Relaxed point defects in HfMo2O8 (P-31c)

Each is one defect in a periodic cell, named by the atoms that it adds and removes. Nearby atoms may have rearranged, and its site needn't be the most stable one. Unless it was free, the lattice is the bulk crystal's, which may come from another functional.

In in place of one Hf atom (Hf5InMo12O48, charge +1), loosely relaxed in r2SCAN+rVV10:
66
Lattice="-5.0343 -8.7196 0 -10.0686 0 0 0 0 -11.401" pbc="T T T"
In -4.764 -2.911 -10.909
O -8.598 -5.692 -10.566
O -10.961 -4.317 -10.643
O -10.904 -7.344 -10.509
O -5.804 -7.124 -10.52
O -6.475 -4.25 -10.27
O -0.956 -1.31 -10.196
O -8.46 -0.024 -10.246
O -5.945 -1.445 -9.964
Mo -7.094 -6.18 -9.749
Mo -11.813 -8.641 -9.649
O -3.157 -2.954 -9.633
Mo -11.457 -2.945 -9.589
O -8.867 -2.912 -9.22
O -8.034 -7.885 -9.099
O -13.134 -6.115 -9.116
O -6.732 -5.653 -8.178
O -11.779 -8.382 -7.964
O -11.113 -3.115 -7.912
Mo -8.584 -2.902 -7.522
Mo -8.304 -8.522 -7.43
Mo -13.34 -5.886 -7.445
O -4.17 -1.317 -7.368
O -6.812 -2.797 -7.308
O -4.183 -4.355 -7.25
O -4.232 -7.227 -6.746
O -11.74 -5.752 -6.652
O -9.076 -4.415 -6.699
O -9.216 -1.417 -6.739
O -1.7 -0.04 -6.697
O -9.172 -7.286 -6.558
Hf -5.086 -2.861 -6.163
Hf -15.027 -8.692 -5.507
Hf -10.076 -5.704 -5.459
O -3.347 -2.832 -5.064
O -5.954 -4.26 -4.985
O -5.844 -1.371 -4.98
O -5.919 -7.216 -4.456
O -10.948 -4.244 -4.383
O -13.375 -8.685 -4.339
O -10.879 -7.224 -4.348
O -8.349 -5.719 -4.33
O -0.829 -1.398 -4.347
Mo -6.6 -5.627 -4.005
Mo -1.892 -2.804 -4.03
Mo -6.58 -0.088 -3.977
O -3.907 -5.393 -3.385
O -3.489 -0.454 -3.442
O -7.567 -2.845 -2.895
O -2.268 -2.885 -2.376
O -6.475 -5.425 -2.314
O -6.368 -0.355 -2.317
Mo -3.572 -5.784 -1.753
Mo -3.392 -0.175 -1.758
O -11.863 -5.925 -1.583
O -9.389 -4.478 -1.633
O -14.263 -7.432 -1.39
O -9.162 -7.297 -1.405
Mo -8.214 -3.208 -1.385
O -1.658 -0.108 -1.289
O -9.115 -1.764 -0.895
O -4.197 -1.438 -0.827
O -4.136 -4.577 -0.6
Hf -10.263 -5.918 -0.351
O -6.768 -3.728 -0.229
Hf -10.059 -0.065 -0.109

In in place of one Hf atom (Hf5InMo12O48, charge +3, atomic moments summing to 1.7 μB), loosely relaxed in r2SCAN+rVV10:
66
Lattice="-5.0343 -8.7196 0 -10.0686 0 0 0 0 -11.401" pbc="T T T"
O -10.868 -7.409 -10.857
In -5.003 -2.965 -10.93
O -8.359 -5.879 -10.746
O -10.881 -4.419 -10.682
O -8.291 -0.189 -10.657
O -0.919 -1.48 -10.576
O -5.762 -7.247 -10.515
Mo -11.784 -8.564 -9.936
Mo -6.873 -6.064 -9.807
O -6.044 -4.529 -9.789
O -3.134 -3.061 -9.782
Mo -11.459 -2.991 -9.804
O -5.847 -1.298 -9.708
O -8.002 -8.161 -9.025
O -9.069 -2.837 -9.018
O -12.957 -6.666 -8.881
O -12.192 -7.779 -8.231
O -7.153 -6.396 -8.037
O -11.03 -2.999 -8.033
Mo -8.253 -8.471 -7.273
O -4.205 -4.47 -7.318
Mo -8.662 -2.847 -7.271
Mo -13.369 -5.952 -7.158
O -6.889 -2.793 -7.242
O -4.069 -1.307 -7.243
O -9.341 -7.28 -6.546
O -9.164 -4.346 -6.492
O -6.753 -8.674 -6.362
O -11.838 -5.642 -6.41
O -9.235 -1.403 -6.413
O -4.231 -7.12 -6.269
Hf -5.067 -2.834 -6.141
Hf -10.015 -5.786 -5.234
O -5.938 -4.336 -5.097
O -3.342 -3.03 -5.096
O -5.816 -1.335 -5.07
Hf -0.046 -0.019 -5.069
O -10.948 -7.337 -4.3
O -8.252 -5.758 -4.295
O -10.984 -4.275 -4.278
O -13.402 -8.696 -4.045
O -5.915 -7.236 -4.005
O -0.884 -1.494 -4.029
Mo -6.507 -5.536 -3.882
Mo -2.01 -2.909 -3.889
Mo -6.59 -0.223 -3.878
O -4.105 -5.335 -3.378
O -7.551 -2.491 -3.372
O -3.461 -0.93 -3.369
O -6.598 -4.935 -2.286
O -2.478 -3.26 -2.288
O -6.066 -0.444 -2.269
Mo -3.493 -5.645 -1.79
Mo -8.1 -2.874 -1.786
Mo -3.494 -0.25 -1.787
O -9.191 -7.288 -1.724
O -11.765 -5.834 -1.687
O -9.188 -4.328 -1.698
O -14.203 -7.271 -1.407
O -9.227 -1.533 -1.421
O -1.754 -0.003 -1.413
Hf -10.028 -5.794 -0.65
O -4.176 -4.595 -0.562
O -6.842 -2.771 -0.56
O -4.08 -1.358 -0.553
Hf -0.041 -0.031 -0.4

In in place of one Hf atom (Hf5InMo12O48, atomic moments summing to 0.8 μB), loosely relaxed in r2SCAN+rVV10:
66
Lattice="-5.0343 -8.7196 0 -10.0686 0 0 0 0 -11.401" pbc="T T T"
In -5.049 -2.885 -10.898
O -10.882 -7.336 -10.588
O -8.378 -5.789 -10.509
O -0.864 -1.451 -10.49
O -8.369 -0.087 -10.546
O -5.8 -7.246 -10.413
O -10.964 -4.415 -10.417
Mo -11.873 -8.511 -9.735
Mo -6.81 -5.971 -9.66
O -5.919 -4.456 -9.728
Mo -11.564 -2.904 -9.653
O -3.252 -2.91 -9.731
O -5.962 -1.294 -9.658
O -8.213 -8.465 -9.168
O -8.714 -2.959 -9.162
O -13.113 -6.339 -9.119
O -12.138 -8.008 -8.008
O -7.051 -6.319 -7.99
O -11.15 -2.885 -7.98
Mo -8.296 -8.563 -7.471
Mo -8.568 -2.906 -7.467
Mo -13.329 -5.974 -7.364
O -4.144 -4.45 -7.313
O -6.797 -2.916 -7.186
O -4.13 -1.382 -7.176
O -9.357 -7.295 -6.755
O -9.138 -1.349 -6.772
O -9.197 -4.379 -6.655
O -1.658 -0.041 -6.684
O -4.272 -7.163 -6.558
O -11.799 -5.694 -6.544
Hf -5.032 -2.909 -6.127
Hf -10.003 -5.837 -5.466
Hf -10.079 -0.067 -5.473
O -5.825 -4.439 -5.018
O -3.295 -3.007 -5.035
O -5.842 -1.486 -4.953
O -10.894 -7.329 -4.364
O -8.297 -5.869 -4.373
O -10.9 -1.561 -4.379
O -8.333 -0.045 -4.379
O -5.845 -7.316 -4.279
O -10.879 -4.415 -4.26
Mo -6.553 -5.701 -3.979
Mo -1.851 -2.988 -3.987
Mo -6.599 -0.188 -3.974
O -3.678 -5.312 -3.384
O -3.718 -0.526 -3.368
O -7.718 -2.87 -3.345
O -6.433 -5.358 -2.321
O -2.241 -2.923 -2.336
O -6.458 -0.436 -2.297
Mo -3.463 -5.635 -1.715
Mo -8.216 -2.842 -1.709
Mo -3.507 -0.12 -1.72
O -9.254 -7.216 -1.467
O -9.274 -1.413 -1.47
O -6.777 -8.661 -1.409
O -4.184 -7.24 -1.373
O -11.772 -5.777 -1.403
O -9.253 -4.284 -1.424
O -4.178 -4.409 -0.684
O -6.871 -2.825 -0.579
O -4.205 -1.302 -0.623
Hf -5.102 -8.703 -0.289
Hf -10.058 -5.747 -0.294

In in place of one Hf atom (Hf5InMo12O48, charge +2, atomic moments summing to 0.8 μB), loosely relaxed in r2SCAN+rVV10:
66
Lattice="-5.0343 -8.7196 0 -10.0686 0 0 0 0 -11.401" pbc="T T T"
O -6.847 -3.425 -11.349
O -8.182 -5.887 -10.876
In -4.657 -2.895 -10.798
O -10.687 -7.411 -10.466
O -5.646 -7.341 -10.508
O -8.196 -0.19 -10.51
O -10.645 -4.5 -10.413
O -10.844 -1.464 -10.344
Mo -7.056 -6.633 -9.751
Mo -11.663 -8.708 -9.669
O -2.933 -3.107 -9.692
O -5.697 -1.499 -9.693
Mo -11.248 -3.032 -9.557
O -13.312 -6.202 -9.052
O -8.794 -2.83 -9.078
O -7.978 -8.081 -8.95
O -6.551 -5.484 -8.62
O -11.884 -8.374 -8.02
O -11.046 -3.017 -7.842
Mo -13.473 -5.903 -7.397
Mo -8.645 -2.849 -7.366
O -4.224 -4.315 -7.26
Mo -8.39 -8.562 -7.217
O -4.161 -1.39 -7.193
O -6.885 -2.753 -7.112
O -9.405 -7.317 -6.585
O -4.401 -7.166 -6.582
O -11.847 -5.771 -6.63
O -9.106 -4.435 -6.641
O -9.3 -1.37 -6.559
O -6.9 -8.616 -6.331
Hf -5.122 -2.918 -6.074
Hf -10.219 -5.641 -5.438
Hf -15.068 -8.671 -5.293
O -6.008 -4.455 -5.074
O -3.453 -2.951 -4.906
O -5.865 -1.371 -4.921
O -8.366 -5.893 -4.436
O -11.036 -4.186 -4.356
O -10.862 -7.198 -4.258
O -13.38 -8.631 -4.229
O -0.876 -1.399 -4.185
O -5.902 -7.202 -4.052
Mo -6.705 -5.621 -3.937
Mo -1.996 -2.773 -3.874
Mo -6.575 -0.066 -3.934
O -8.259 -2.916 -3.67
O -3.397 -0.762 -3.371
O -4.038 -5.258 -3.143
O -6.852 -4.898 -2.328
O -6.357 -0.436 -2.297
O -2.269 -3.008 -2.209
Mo -8.256 -3.223 -2.015
O -9.439 -4.487 -1.69
Mo -3.303 -0.211 -1.739
O -9.157 -7.347 -1.566
Mo -3.569 -5.735 -1.576
O -14.224 -7.402 -1.383
O -11.847 -5.859 -1.394
O -9.065 -1.78 -1.32
O -1.578 -0.054 -1.312
O -6.526 -2.724 -1.048
O -4.015 -1.34 -0.598
Hf -10.118 -5.951 -0.367
O -4.319 -4.685 -0.35
Hf -9.883 -0.236 -0.249

La in place of one Hf atom (Hf5LaMo12O48, charge -1), loosely relaxed in r2SCAN+rVV10:
66
Lattice="-5.0343 -8.7196 0 -10.0686 0 0 0 0 -11.401" pbc="T T T"
La -5.031 -2.914 -10.626
O -13.49 -8.64 -10.405
O -5.911 -7.376 -10.392
O -10.921 -7.206 -10.429
O -8.443 -5.871 -10.428
O -10.836 -4.388 -10.418
O -10.792 -1.443 -10.401
Mo -11.975 -8.324 -9.527
Mo -6.948 -6.219 -9.524
O -6.059 -4.73 -9.495
Mo -11.281 -2.912 -9.524
O -2.945 -2.872 -9.496
O -6.102 -1.122 -9.49
O -8.315 -8.498 -9.216
O -13.271 -5.985 -9.22
O -8.622 -2.957 -9.215
O -12.192 -7.912 -7.845
O -7.196 -6.599 -7.84
O -10.827 -2.928 -7.839
Mo -8.333 -8.598 -7.5
Mo -13.348 -5.926 -7.504
Mo -8.528 -2.919 -7.5
O -4.164 -4.395 -7.213
O -6.759 -2.919 -7.21
O -4.181 -1.412 -7.211
O -4.397 -7.139 -6.775
O -9.022 -1.343 -6.777
O -1.688 -0.236 -6.776
O -9.417 -7.394 -6.71
O -11.764 -5.591 -6.71
O -9.027 -4.457 -6.706
Hf -5.035 -2.909 -6.084
Hf -10.07 -5.814 -5.579
Hf -0.001 0 -5.636
O -5.895 -4.4 -4.98
O -3.316 -2.906 -4.977
O -5.892 -1.419 -4.976
O -13.423 -8.667 -4.441
O -5.927 -7.295 -4.439
O -10.951 -7.248 -4.385
O -8.391 -5.861 -4.381
O -10.871 -4.333 -4.388
O -10.862 -1.482 -4.438
Mo -6.646 -5.711 -4.028
Mo -1.804 -2.898 -4.028
Mo -6.658 -0.113 -4.029
O -3.629 -5.336 -3.438
O -7.826 -2.92 -3.425
O -3.638 -0.491 -3.426
O -6.462 -5.456 -2.356
O -2.113 -2.877 -2.356
O -6.525 -0.396 -2.357
Mo -3.425 -5.701 -1.779
Mo -8.262 -2.909 -1.77
Mo -3.425 -0.112 -1.771
O -6.706 -8.677 -1.421
O -14.237 -7.294 -1.425
O -9.216 -7.24 -1.446
O -11.741 -5.837 -1.434
O -9.257 -4.36 -1.433
O -9.277 -1.467 -1.434
O -4.122 -4.482 -0.741
O -6.87 -2.91 -0.715
O -4.129 -1.314 -0.717
Hf -10.071 -5.817 -0.278
Hf 0 -0.002 -0.275

La in place of one Hf atom (Hf5LaMo12O48, charge +1), loosely relaxed in r2SCAN+rVV10:
66
Lattice="-5.0343 -8.7196 0 -10.0686 0 0 0 0 -11.401" pbc="T T T"
O -10.777 -4.237 -10.662
O -11.13 -7.18 -10.593
O -5.87 -7.124 -10.615
O -8.719 -5.895 -10.534
La -4.746 -2.926 -10.54
O -13.647 -8.653 -10.215
O -6.696 -4.35 -10.227
O -0.891 -1.272 -10.175
Mo -7.179 -6.299 -9.76
O -6.113 -1.144 -9.764
Mo -12.018 -8.364 -9.577
Mo -11.14 -2.912 -9.488
O -2.807 -3.026 -9.373
O -13.278 -6.052 -9.178
O -8.776 -2.848 -9.242
O -8.019 -8.054 -9.115
O -6.798 -5.773 -8.187
O -12.007 -8.001 -7.884
O -10.787 -3.024 -7.778
Mo -13.319 -5.923 -7.47
Mo -8.509 -2.891 -7.52
Mo -8.279 -8.61 -7.423
O -6.722 -2.838 -7.363
O -4.177 -1.389 -7.37
O -4.185 -4.413 -7.219
O -4.254 -7.194 -6.695
O -11.696 -5.616 -6.746
O -8.923 -4.43 -6.69
O -9.018 -1.389 -6.682
O -1.672 -0.124 -6.686
O -9.158 -7.335 -6.615
Hf -5.075 -2.922 -6.106
Hf -14.994 -8.709 -5.495
Hf -10.039 -5.707 -5.542
O -3.311 -2.869 -5.069
O -6.01 -4.279 -4.975
O -5.856 -1.389 -5.007
O -10.889 -7.229 -4.46
O -5.931 -7.285 -4.431
O -8.342 -5.793 -4.361
O -10.897 -4.277 -4.41
O -13.365 -8.681 -4.291
O -10.857 -1.434 -4.348
Mo -6.604 -5.684 -4
Mo -1.847 -2.846 -4.044
Mo -6.558 -0.082 -4.008
O -4.023 -5.421 -3.466
O -3.546 -0.513 -3.462
O -7.484 -2.81 -2.85
O -2.236 -2.938 -2.396
O -6.54 -5.474 -2.31
O -6.275 -0.303 -2.349
Mo -3.599 -5.809 -1.847
Mo -3.461 -0.16 -1.792
O -11.881 -5.872 -1.706
O -9.383 -4.458 -1.711
O -14.25 -7.465 -1.451
O -9.209 -7.264 -1.47
Mo -8.214 -3.199 -1.387
O -1.721 -0.113 -1.329
O -9.111 -1.75 -0.9
O -4.218 -1.393 -0.782
O -4.185 -4.64 -0.691
Hf -10.305 -5.87 -0.442
O -6.867 -3.837 -0.185
Hf -0.042 -0.052 -0.193

La in place of one Hf atom (Hf5LaMo12O48, charge +3), loosely relaxed in r2SCAN+rVV10:
66
Lattice="-5.0343 -8.7196 0 -10.0686 0 0 0 0 -11.401" pbc="T T T"
O -13.322 -8.35 -10.779
O -5.805 -7.31 -10.755
O -10.776 -4.353 -10.597
O -8.298 -5.901 -10.524
O -10.551 -1.262 -10.545
O -3.335 -1.092 -10.361
La -5.172 -3.061 -10.331
O -2.786 -2.464 -10.182
O -10.737 -7.083 -10.098
Mo -10.928 -2.811 -9.761
Mo -6.854 -6.419 -9.679
O -6.207 -1.077 -9.685
Mo -11.998 -8.237 -9.564
O -2.882 -0.134 -9.406
O -6.042 -4.945 -9.265
O -13.297 -6.104 -9.162
O -8.887 -2.888 -9.231
O -7.278 -7.113 -8.073
O -11.134 -2.879 -8.05
O -12.383 -8.108 -7.871
Mo -13.437 -6.024 -7.451
Mo -8.706 -2.925 -7.453
O -4.27 -1.466 -7.538
Mo -8.358 -8.663 -7.383
O -4.197 -4.425 -7.269
O -6.93 -2.933 -7.264
O -4.494 -7.245 -6.686
O -9.258 -4.447 -6.742
O -9.415 -7.516 -6.573
O -11.863 -5.752 -6.641
O -9.297 -1.484 -6.615
O -1.97 -0.371 -6.378
Hf -5.141 -2.92 -6.24
Hf -5.126 -8.711 -5.417
Hf -10.211 -5.784 -5.428
O -3.307 -2.737 -5.203
O -5.854 -1.341 -5.142
O -5.777 -4.36 -5.005
O -5.996 -7.162 -4.429
O -8.46 -5.677 -4.389
O -11.094 -7.246 -4.321
O -11.086 -4.248 -4.322
O -8.478 -0.126 -4.307
O -1.056 -1.56 -4.197
Mo -6.686 -0.186 -4.063
Mo -6.699 -5.561 -4.026
Mo -2.163 -2.911 -3.926
O -8.443 -8.354 -3.715
O -7.642 -3.15 -3.392
O -3.283 -4.561 -3.107
O -6.3 -0.602 -2.466
O -6.392 -5.384 -2.365
O -3.036 -2.068 -2.364
Mo -3.187 -0.185 -2.15
O -14.205 -7.169 -1.845
Mo -8.133 -3.116 -1.751
O -6.567 -8.541 -1.698
Mo -3.36 -5.573 -1.659
O -9.151 -1.635 -1.517
O -9.129 -4.585 -1.44
O -11.736 -5.945 -1.268
O -9.262 -7.834 -1.106
Hf -14.868 -8.684 -0.591
O -6.763 -3.052 -0.644
O -4.047 -4.666 -0.363
Hf -9.967 -6.058 -0.287

La in place of one Hf atom (Hf5LaMo12O48, charge +2, atomic moments summing to 0.8 μB), loosely relaxed in r2SCAN+rVV10:
66
Lattice="-5.0343 -8.7196 0 -10.0686 0 0 0 0 -11.401" pbc="T T T"
O -10.854 -4.187 -10.863
O -11.198 -7.129 -10.673
O -5.914 -7.063 -10.667
O -8.789 -5.88 -10.588
La -4.792 -2.959 -10.459
O -6.823 -4.25 -10.314
O -0.909 -1.305 -10.276
O -13.686 -8.648 -10.222
Mo -7.256 -6.284 -9.809
O -6.13 -1.093 -9.805
Mo -11.151 -2.94 -9.651
Mo -12.042 -8.319 -9.623
O -2.77 -3.042 -9.286
O -13.272 -6.042 -9.155
O -8.885 -2.997 -9.151
O -7.996 -8.007 -9.083
O -6.879 -5.602 -8.294
O -12.001 -7.968 -7.923
O -10.639 -3.139 -7.897
Mo -8.253 -8.601 -7.389
Mo -13.268 -5.968 -7.442
Mo -8.425 -2.929 -7.374
O -6.656 -2.825 -7.412
O -4.145 -1.383 -7.349
O -4.136 -4.462 -7.159
O -4.209 -7.239 -6.658
O -11.637 -5.628 -6.723
O -1.646 -0.131 -6.654
O -9.123 -7.329 -6.573
O -8.982 -1.458 -6.58
O -8.851 -4.363 -6.454
Hf -5.014 -2.952 -6.072
Hf -14.991 -8.691 -5.41
Hf -10.05 -5.76 -5.437
O -6.063 -4.28 -5.014
O -3.279 -2.896 -5.049
O -5.848 -1.419 -5.009
O -10.877 -7.289 -4.402
O -10.903 -4.3 -4.353
O -5.893 -7.284 -4.347
O -8.317 -5.857 -4.312
O -10.841 -1.451 -4.298
O -13.35 -8.711 -4.231
Mo -6.584 -5.666 -3.965
Mo -1.837 -2.856 -3.988
Mo -6.545 -0.153 -3.961
O -4.116 -5.329 -3.453
O -3.542 -0.652 -3.433
O -7.558 -2.738 -2.989
O -6.562 -5.374 -2.287
O -2.235 -2.969 -2.345
O -6.221 -0.39 -2.311
Mo -3.616 -5.75 -1.86
O -11.896 -5.86 -1.816
O -9.364 -4.452 -1.768
Mo -3.472 -0.236 -1.777
O -14.26 -7.414 -1.493
O -9.226 -7.321 -1.528
Mo -8.232 -3.143 -1.5
O -1.733 -0.107 -1.345
O -9.15 -1.712 -0.983
O -4.166 -1.443 -0.696
Hf -10.306 -5.909 -0.581
O -4.154 -4.631 -0.636
O -6.879 -3.659 -0.255
Hf -5.073 -8.711 -0.248

La in place of one Hf atom (Hf5LaMo12O48, atomic moments summing to 0.8 μB), loosely relaxed in r2SCAN+rVV10:
66
Lattice="-5.0343 -8.7196 0 -10.0686 0 0 0 0 -11.401" pbc="T T T"
La -4.993 -2.912 -10.614
O -10.878 -1.504 -10.609
O -11.017 -7.198 -10.538
O -10.869 -4.397 -10.532
O -13.561 -8.69 -10.374
O -5.956 -7.415 -10.446
O -8.509 -5.919 -10.436
Mo -11.246 -2.925 -9.658
Mo -12.009 -8.324 -9.573
Mo -6.978 -6.245 -9.573
O -6.117 -4.741 -9.597
O -6.114 -1.109 -9.551
O -2.883 -2.918 -9.414
O -8.294 -8.504 -9.183
O -13.331 -6.02 -9.199
O -8.888 -2.898 -9.116
O -12.163 -7.913 -7.882
O -7.166 -6.584 -7.869
O -10.699 -2.877 -7.905
Mo -8.291 -8.576 -7.467
Mo -13.333 -5.943 -7.483
Mo -8.484 -2.894 -7.34
O -6.722 -2.906 -7.339
O -4.175 -4.423 -7.197
O -4.152 -1.384 -7.174
O -11.717 -5.56 -6.755
O -9.355 -7.351 -6.668
O -4.312 -7.174 -6.68
O -1.637 -0.225 -6.747
O -8.977 -4.374 -6.526
O -8.962 -1.407 -6.528
Hf -5 -2.906 -6.077
Hf -5.064 -8.663 -5.499
Hf -10.106 -5.847 -5.511
O -5.979 -4.36 -5.029
O -3.322 -2.923 -4.984
O -5.971 -1.425 -5.045
O -10.996 -7.276 -4.386
O -5.975 -7.237 -4.389
O -10.9 -4.319 -4.376
O -10.892 -1.463 -4.357
O -13.466 -8.676 -4.28
O -8.438 -5.836 -4.295
Mo -6.69 -5.636 -3.995
Mo -1.829 -2.893 -3.99
Mo -6.678 -0.157 -4.003
O -3.695 -5.278 -3.465
O -3.617 -0.612 -3.451
O -7.736 -2.923 -3.391
O -6.41 -0.459 -2.354
O -6.461 -5.354 -2.335
O -2.148 -2.934 -2.322
Mo -3.404 -5.647 -1.822
Mo -8.228 -2.912 -1.751
Mo -3.395 -0.158 -1.815
O -11.71 -5.82 -1.563
O -6.676 -8.671 -1.518
O -9.194 -7.275 -1.533
O -9.253 -4.351 -1.451
O -9.221 -1.446 -1.469
O -14.206 -7.245 -1.446
O -4.055 -4.452 -0.728
O -4.043 -1.321 -0.685
O -6.888 -2.913 -0.627
Hf -5.013 -8.681 -0.359
Hf -10.06 -5.875 -0.383

Sb in place of one Mo atom (Hf6Mo11O48Sb, charge -1), loosely relaxed in r2SCAN+rVV10:
66
Lattice="-5.0343 -8.7196 0 -10.0686 0 0 0 0 -11.401" pbc="T T T"
Hf -5.061 -2.895 -11.053
O -10.918 -7.321 -10.61
O -8.468 -5.775 -10.618
O -11.015 -4.358 -10.587
O -5.903 -7.241 -10.252
O -0.906 -1.439 -10.231
O -8.449 -0.048 -10.181
O -5.951 -4.398 -9.983
O -3.372 -2.878 -9.874
O -5.942 -1.406 -9.922
Mo -11.781 -8.559 -9.657
Mo -6.931 -5.871 -9.724
Mo -11.669 -2.981 -9.659
O -8.473 -8.256 -9.113
O -12.919 -6.023 -9.087
O -8.77 -3.221 -9.107
O -11.684 -8.272 -7.979
O -7.19 -5.963 -8.043
O -11.389 -3.174 -7.991
Mo -8.383 -8.581 -7.439
Mo -13.186 -5.876 -7.403
Mo -8.48 -2.986 -7.44
O -6.708 -2.881 -7.25
O -4.072 -4.381 -7.193
O -4.153 -1.424 -7.177
O -1.636 -0.06 -6.966
O -14.217 -7.229 -6.852
O -9.158 -1.422 -6.931
O -9.197 -7.313 -6.477
O -11.66 -5.767 -6.496
O -9.124 -4.332 -6.453
Hf -5.031 -2.958 -6.045
Hf -5.032 -8.692 -5.71
Hf -9.923 -5.814 -5.27
O -5.916 -4.361 -4.995
O -3.318 -2.943 -4.896
O -5.816 -1.424 -4.91
O -5.916 -7.364 -4.568
O -10.836 -1.528 -4.585
O -8.363 -0.01 -4.541
O -10.915 -7.298 -4.228
O -10.922 -4.371 -4.182
O -8.335 -5.819 -4.082
Mo -1.787 -2.863 -3.987
Mo -6.673 -0.157 -3.992
Sb -6.469 -5.729 -3.852
O -3.706 -5.536 -3.478
O -7.961 -2.79 -3.384
O -3.473 -0.43 -3.401
O -2.073 -2.67 -2.317
O -6.641 -0.478 -2.316
O -5.975 -5.56 -2.073
Mo -3.666 -5.705 -1.773
Mo -8.293 -2.844 -1.716
Mo -3.418 -0.12 -1.731
O -9.28 -7.276 -1.489
O -9.26 -4.322 -1.453
O -11.95 -5.791 -1.441
O -6.759 -8.651 -1.187
O -14.209 -7.337 -1.183
O -9.313 -1.461 -1.217
O -4.099 -4.252 -0.804
O -6.782 -2.923 -0.777
O -4.264 -1.385 -0.795
Hf -10.202 -5.806 -0.386
Hf -5.068 -8.705 -0.013

Sb in place of one Mo atom (Hf6Mo11O48Sb, charge +1), loosely relaxed in r2SCAN+rVV10:
66
Lattice="-5.0343 -8.7196 0 -10.0686 0 0 0 0 -11.401" pbc="T T T"
Hf -0.079 -0.085 -11.181
Hf -5.143 -2.83 -11.083
O -11.003 -7.284 -10.685
O -8.429 -5.755 -10.68
O -11.127 -4.435 -10.683
O -5.93 -7.262 -10.09
O -0.971 -1.526 -10.12
O -13.539 -8.708 -9.955
O -5.951 -4.407 -10.035
O -6.029 -1.369 -10.041
O -3.459 -2.949 -9.901
Mo -6.936 -5.845 -9.677
Mo -11.765 -3.114 -9.675
Mo -11.791 -8.492 -9.632
O -8.515 -8.059 -9.06
O -12.861 -6.067 -9.063
O -8.739 -3.38 -9.074
O -11.495 -8.258 -7.973
O -7.215 -5.798 -7.995
O -11.496 -3.426 -8.029
Mo -8.273 -8.462 -7.42
Mo -13.117 -5.823 -7.39
Mo -8.351 -3.065 -7.448
O -6.578 -2.853 -7.35
O -3.991 -4.332 -7.205
O -6.525 -8.673 -7.143
O -3.984 -1.345 -7.149
O -9.046 -1.469 -7.026
O -14.168 -7.132 -6.793
O -11.585 -5.787 -6.445
O -8.981 -7.246 -6.308
O -9.025 -4.309 -6.343
Hf -4.928 -2.843 -6.114
Hf -9.947 -0.064 -5.847
Hf -9.952 -5.781 -5.26
O -5.959 -4.31 -5.182
O -5.784 -1.422 -4.916
O -3.338 -3.041 -4.793
O -10.844 -1.558 -4.773
O -13.349 -8.663 -4.599
O -5.964 -7.563 -4.602
O -10.843 -7.296 -4.186
Sb -6.115 -5.798 -4.142
O -10.91 -4.368 -4.128
O -8.156 -5.85 -4.034
Mo -1.75 -2.833 -3.996
Mo -6.64 -0.147 -4.003
O -8.22 -2.598 -3.41
O -3.336 -0.425 -3.403
O -4.321 -5.663 -3.264
O -7.419 -5.462 -2.727
O -1.947 -2.56 -2.322
O -6.658 -0.485 -2.334
O -11.859 -5.837 -1.657
Mo -8.322 -2.821 -1.732
Mo -3.319 -0.157 -1.727
Mo -3.542 -5.782 -1.617
O -9.257 -7.355 -1.477
O -9.402 -4.218 -1.456
O -6.68 -8.616 -1.107
O -6.692 -3.1 -1
O -9.151 -1.416 -0.981
O -14.219 -7.232 -0.878
O -4.173 -1.473 -0.853
O -4.101 -4.398 -0.732
Hf -10.095 -5.827 -0.399

Sb in place of one Mo atom (Hf6Mo11O48Sb, charge +3), loosely relaxed in r2SCAN+rVV10:
66
Lattice="-5.0343 -8.7196 0 -10.0686 0 0 0 0 -11.401" pbc="T T T"
Hf -10.109 -0.12 -11.232
Hf -5.004 -2.908 -10.967
O -10.946 -7.316 -10.661
O -8.314 -5.741 -10.667
O -10.926 -4.447 -10.577
O -5.835 -7.311 -10.117
O -10.861 -1.56 -10.059
O -8.391 -0.125 -10.114
O -5.852 -4.464 -9.917
O -3.278 -2.985 -9.937
O -5.846 -1.436 -9.9
Mo -11.721 -8.584 -9.654
Mo -6.849 -5.91 -9.636
Mo -11.594 -3.133 -9.591
O -8.449 -8.002 -9.139
O -12.891 -5.969 -9.078
O -8.818 -3.406 -8.893
O -11.606 -8.243 -7.999
O -7.178 -5.915 -7.955
O -11.394 -3.415 -7.919
Mo -8.453 -8.291 -7.46
Mo -13.308 -5.783 -7.444
O -4.148 -4.244 -7.337
Mo -8.45 -2.976 -7.305
O -6.728 -2.711 -7.266
O -4.16 -1.177 -7.296
O -4.297 -7.144 -6.961
O -9.297 -1.457 -6.861
O -6.794 -8.523 -6.809
O -9.373 -7.089 -6.497
O -11.886 -5.776 -6.35
Hf -4.859 -2.727 -6.202
O -8.653 -4.37 -6.007
Hf -5.067 -8.625 -5.801
Hf -10.273 -5.876 -5.143
O -5.69 -4.153 -5.061
O -5.899 -1.284 -5.059
O -3.275 -2.786 -4.973
O -6.011 -6.763 -4.652
O -13.454 -8.608 -4.618
Sb -7.304 -4.871 -4.572
O -0.784 -1.211 -4.416
O -10.903 -4.108 -4.312
O -11.027 -7.29 -3.956
Mo -1.794 -2.631 -3.974
Mo -6.782 -0.191 -4.005
O -8.607 -6.012 -3.898
O -7.76 -3.261 -3.485
O -5.562 -6.491 -3.361
O -4.124 -5.903 -3.435
O -3.335 -0.496 -3.377
O -6.924 -0.884 -2.434
O -2.112 -2.698 -2.305
Mo -3.488 -5.808 -1.664
Mo -8.2 -2.841 -1.726
Mo -3.346 -0.227 -1.694
O -11.812 -5.737 -1.57
O -9.232 -7.397 -1.435
O -9.197 -4.243 -1.403
O -9.238 -1.495 -1.215
O -1.678 -0.041 -1.05
O -14.139 -7.28 -0.95
O -4.252 -4.459 -0.858
O -4.282 -1.512 -0.863
O -6.817 -3.048 -0.688
Hf -10.015 -5.879 -0.321
